Relaxed structures from a DFT study of Fe on Co's site in Co (Fm-3m)

They can include metastable forms and reference structures, such as a clean host or a free molecule. Learned potentials proposed many of the starting structures, and made any amorphous part.

A periodic cell (Co107Fe, net moment 186.4 μB), relaxed in RPBE:
108
Lattice="0 -10.6665 0 -10.6665 0 0 0 0 -10.6665" pbc="T T T"
Co -5.337 -10.664 -8.894
Co -7.125 -8.888 -8.895
Co -3.55 -8.889 -8.895
Fe -0.004 -8.889 -8.895
Co -8.878 -7.097 -8.896
Co -5.337 -7.113 -8.894
Co -1.797 -7.097 -8.895
Co -7.114 -5.334 -8.896
Co -3.56 -5.334 -8.895
Co -0.004 -5.344 -8.895
Co -8.894 -3.556 -8.894
Co -5.337 -3.556 -8.894
Co -1.779 -3.555 -8.895
Co -7.116 -1.778 -8.894
Co -3.56 -1.778 -8.894
Co -0.002 -1.767 -8.894
Co -8.879 -0.015 -8.895
Co -1.796 -0.014 -8.895
Co -8.878 -8.889 -7.104
Co -5.337 -8.889 -7.118
Co -1.797 -8.889 -7.102
Co -7.114 -7.109 -7.115
Co -3.56 -7.11 -7.115
Co -0.004 -7.097 -7.103
Co -8.89 -5.333 -7.116
Co -5.337 -5.332 -7.117
Co -1.784 -5.334 -7.115
Co -7.113 -3.556 -7.117
Co -3.561 -3.556 -7.117
Co -0.003 -3.556 -7.119
Co -8.891 -1.778 -7.115
Co -5.337 -1.78 -7.117
Co -1.784 -1.776 -7.116
Co -7.116 -0.002 -7.115
Co -3.56 0 -7.115
Co -0.004 -0.015 -7.103
Co -0.004 -8.889 -5.35
Co -7.115 -8.889 -5.34
Co -3.56 -8.888 -5.339
Co -8.891 -7.11 -5.339
Co -5.336 -7.112 -5.337
Co -1.784 -7.11 -5.34
Co -7.114 -5.332 -5.338
Co -3.56 -5.333 -5.338
Co -0.004 -5.333 -5.339
Co -8.892 -3.557 -5.337
Co -5.337 -3.556 -5.339
Co -1.781 -3.556 -5.337
Co -7.114 -1.779 -5.338
Co -3.56 -1.779 -5.338
Co -0.004 -1.777 -5.339
Co -8.891 -0.002 -5.339
Co -5.337 0 -5.337
Co -1.785 -0.001 -5.34
Co -0.004 -10.665 -3.56
Co -8.895 -8.889 -3.559
Co -5.337 -8.889 -3.561
Co -1.781 -8.889 -3.56
Co -7.113 -7.111 -3.559
Co -3.561 -7.111 -3.56
Co -0.005 -7.113 -3.56
Co -8.893 -5.332 -3.56
Co -5.337 -5.333 -3.561
Co -1.782 -5.332 -3.56
Co -7.115 -3.556 -3.561
Co -3.559 -3.556 -3.561
Co -0.004 -3.556 -3.561
Co -8.892 -1.78 -3.561
Co -5.337 -1.778 -3.561
Co -1.782 -1.78 -3.56
Co -7.113 0 -3.561
Co -3.562 0 -3.561
Co -7.115 -8.889 -1.784
Co -3.56 -8.89 -1.784
Co -0.004 -8.889 -1.774
Co -8.891 -7.109 -1.783
Co -5.337 -7.111 -1.786
Co -1.784 -7.11 -1.783
Co -7.114 -5.332 -1.785
Co -3.561 -5.332 -1.784
Co -0.004 -5.334 -1.784
Co -8.893 -3.555 -1.785
Co -5.336 -3.555 -1.783
Co -1.781 -3.555 -1.785
Co -7.114 -1.779 -1.784
Co -3.56 -1.779 -1.785
Co -0.004 -1.779 -1.784
Co -8.892 -0.002 -1.783
Co -5.337 0 -1.785
Co -1.783 -0.002 -1.784
Co -8.878 -8.889 -0.021
Co -5.338 -8.888 -0.004
Co -1.797 -8.89 -0.02
Co -7.115 -7.109 -0.009
Co -3.559 -7.109 -0.008
Co -0.004 -7.097 -0.02
Co -8.891 -5.334 -0.008
Co -5.337 -5.332 -0.006
Co -1.783 -5.334 -0.007
Co -7.113 -3.555 -0.006
Co -3.561 -3.555 -0.006
Co -0.004 -3.555 -0.003
Co -8.893 -1.778 -0.008
Co -5.337 -1.78 -0.006
Co -1.781 -1.778 -0.006
Co -7.116 -0.002 -0.007
Co -3.559 -0.002 -0.007
Co -0.004 -0.013 -0.02

A periodic cell (Co107Fe, net moment 184.2 μB), relaxed in RPBE:
108
Lattice="0 -10.6665 0 -10.6665 0 0 0 0 -10.6665" pbc="T T T"
Co -5.333 -8.889 -10.665
Co 0 -3.555 -10.665
Co -5.333 -10.665 -8.889
Co -7.121 -8.889 -8.889
Co -3.546 -8.889 -8.889
Fe 0 -8.889 -8.889
Co -8.874 -7.096 -8.889
Co -5.333 -7.113 -8.889
Co -1.792 -7.096 -8.889
Co -7.111 -5.333 -8.889
Co -3.556 -5.333 -8.889
Co 0 -5.343 -8.889
Co -8.891 -3.555 -8.889
Co -5.333 -3.555 -8.889
Co -1.776 -3.555 -8.889
Co -7.111 -1.778 -8.889
Co -3.556 -1.778 -8.889
Co 0 -1.768 -8.889
Co -8.874 -0.015 -8.889
Co -1.792 -0.015 -8.889
Co -8.874 -8.889 -7.096
Co -5.333 -8.889 -7.113
Co -1.792 -8.889 -7.096
Co -7.111 -7.109 -7.109
Co -3.555 -7.109 -7.109
Co 0 -7.096 -7.096
Co -8.887 -5.333 -7.109
Co -5.333 -5.331 -7.111
Co -1.779 -5.333 -7.109
Co -7.109 -3.555 -7.111
Co -3.558 -3.555 -7.111
Co 0 -3.555 -7.113
Co -8.887 -1.778 -7.109
Co -5.333 -1.78 -7.111
Co -1.779 -1.778 -7.109
Co -7.111 -0.002 -7.109
Co -3.555 -0.002 -7.109
Co 0 -0.015 -7.096
Co -7.111 -8.889 -5.333
Co -3.556 -8.889 -5.333
Co 0 -8.889 -5.343
Co -8.887 -7.109 -5.333
Co -5.333 -7.111 -5.331
Co -1.779 -7.109 -5.333
Co -7.11 -5.332 -5.332
Co -3.557 -5.332 -5.332
Co 0 -5.333 -5.333
Co -8.889 -3.555 -5.331
Co -5.333 -3.555 -5.333
Co -1.778 -3.555 -5.331
Co -7.11 -1.779 -5.332
Co -3.557 -1.779 -5.332
Co 0 -1.778 -5.333
Co -8.887 -0.002 -5.333
Co -5.333 0 -5.331
Co -1.779 -0.002 -5.333
Co 0 -10.665 -3.555
Co -8.891 -8.889 -3.555
Co -5.333 -8.889 -3.555
Co -1.776 -8.889 -3.555
Co -7.109 -7.111 -3.555
Co -3.558 -7.111 -3.555
Co 0 -7.113 -3.555
Co -8.889 -5.331 -3.555
Co -5.333 -5.333 -3.555
Co -1.778 -5.331 -3.555
Co -7.111 -3.555 -3.555
Co -3.556 -3.555 -3.555
Co 0 -3.555 -3.555
Co -8.889 -1.78 -3.555
Co -5.333 -1.778 -3.555
Co -1.778 -1.78 -3.555
Co -7.109 0 -3.555
Co -3.558 0 -3.555
Co -7.111 -8.889 -1.778
Co -3.556 -8.889 -1.778
Co 0 -8.889 -1.768
Co -8.887 -7.109 -1.778
Co -5.333 -7.111 -1.78
Co -1.779 -7.109 -1.778
Co -7.11 -5.332 -1.779
Co -3.557 -5.332 -1.779
Co 0 -5.333 -1.778
Co -8.889 -3.555 -1.78
Co -5.333 -3.555 -1.778
Co -1.778 -3.555 -1.78
Co -7.11 -1.779 -1.779
Co -3.557 -1.779 -1.779
Co 0 -1.778 -1.778
Co -8.887 -0.002 -1.778
Co -5.333 0 -1.78
Co -1.779 -0.002 -1.778
Co -8.874 -8.889 -0.015
Co -1.792 -8.889 -0.015
Co -7.111 -7.109 -0.002
Co -3.555 -7.109 -0.002
Co 0 -7.096 -0.015
Co -8.887 -5.333 -0.002
Co -5.333 -5.331 0
Co -1.779 -5.333 -0.002
Co -7.109 -3.555 0
Co -3.558 -3.555 0
Co -8.887 -1.778 -0.002
Co -5.333 -1.78 0
Co -1.779 -1.778 -0.002
Co -7.111 -0.002 -0.002
Co -3.555 -0.002 -0.002
Co 0 -0.015 -0.015

A periodic cell (Co107Fe, net moment 175 μB), relaxed in PBEsol:
108
Lattice="0 -10.3999 0 -10.3999 0 0 0 0 -10.3999" pbc="T T T"
Co -5.2 -8.667 -10.399
Co 0 -3.467 -10.399
Co -5.2 -10.399 -8.667
Co -6.941 -8.667 -8.667
Co -3.459 -8.667 -8.667
Fe 0 -8.667 -8.667
Co -8.655 -6.922 -8.667
Co -5.2 -6.934 -8.667
Co -1.745 -6.922 -8.667
Co -6.933 -5.199 -8.667
Co -3.467 -5.199 -8.667
Co 0 -5.207 -8.667
Co -8.668 -3.467 -8.667
Co -5.2 -3.467 -8.667
Co -1.732 -3.467 -8.667
Co -6.933 -1.734 -8.667
Co -3.467 -1.734 -8.667
Co 0 -1.726 -8.667
Co -8.655 -0.011 -8.667
Co -1.745 -0.011 -8.667
Co -8.655 -8.667 -6.922
Co -5.2 -8.667 -6.934
Co -1.745 -8.667 -6.922
Co -6.933 -6.932 -6.932
Co -3.467 -6.932 -6.932
Co 0 -6.922 -6.922
Co -8.665 -5.2 -6.932
Co -5.2 -5.199 -6.933
Co -1.735 -5.2 -6.932
Co -6.932 -3.467 -6.933
Co -3.468 -3.467 -6.933
Co 0 -3.467 -6.934
Co -8.665 -1.733 -6.932
Co -5.2 -1.735 -6.933
Co -1.735 -1.733 -6.932
Co -6.933 -0.001 -6.932
Co -3.467 -0.001 -6.932
Co 0 -0.011 -6.922
Co -6.933 -8.667 -5.199
Co -3.467 -8.667 -5.199
Co 0 -8.667 -5.207
Co -8.665 -6.932 -5.2
Co -5.2 -6.933 -5.199
Co -1.735 -6.932 -5.2
Co -6.932 -5.199 -5.199
Co -3.467 -5.199 -5.199
Co 0 -5.199 -5.199
Co -8.667 -3.467 -5.199
Co -5.2 -3.467 -5.2
Co -1.733 -3.467 -5.199
Co -6.932 -1.734 -5.199
Co -3.467 -1.734 -5.199
Co 0 -1.734 -5.199
Co -8.665 -0.001 -5.2
Co -5.2 0 -5.199
Co -1.735 -0.001 -5.2
Co 0 -10.399 -3.467
Co -8.668 -8.667 -3.467
Co -5.2 -8.667 -3.467
Co -1.732 -8.667 -3.467
Co -6.932 -6.933 -3.467
Co -3.468 -6.933 -3.467
Co 0 -6.934 -3.467
Co -8.667 -5.199 -3.467
Co -5.2 -5.2 -3.467
Co -1.733 -5.199 -3.467
Co -6.933 -3.467 -3.467
Co -3.467 -3.467 -3.467
Co 0 -3.467 -3.467
Co -8.667 -1.735 -3.467
Co -5.2 -1.734 -3.467
Co -1.733 -1.735 -3.467
Co -6.932 0 -3.467
Co -3.468 0 -3.467
Co -6.933 -8.667 -1.734
Co -3.467 -8.667 -1.734
Co 0 -8.667 -1.726
Co -8.665 -6.932 -1.733
Co -5.2 -6.933 -1.735
Co -1.735 -6.932 -1.733
Co -6.932 -5.199 -1.734
Co -3.467 -5.199 -1.734
Co 0 -5.199 -1.734
Co -8.667 -3.467 -1.735
Co -5.2 -3.467 -1.734
Co -1.733 -3.467 -1.735
Co -6.932 -1.734 -1.734
Co -3.467 -1.734 -1.734
Co 0 -1.734 -1.734
Co -8.665 -0.001 -1.733
Co -5.2 0 -1.735
Co -1.735 -0.001 -1.733
Co -8.655 -8.667 -0.011
Co -1.745 -8.667 -0.011
Co -6.933 -6.932 -0.001
Co -3.467 -6.932 -0.001
Co 0 -6.922 -0.011
Co -8.665 -5.2 -0.001
Co -5.2 -5.199 0
Co -1.735 -5.2 -0.001
Co -6.932 -3.467 0
Co -3.468 -3.467 0
Co -8.665 -1.733 -0.001
Co -5.2 -1.735 0
Co -1.735 -1.733 -0.001
Co -6.933 -0.001 -0.001
Co -3.467 -0.001 -0.001
Co 0 -0.011 -0.011
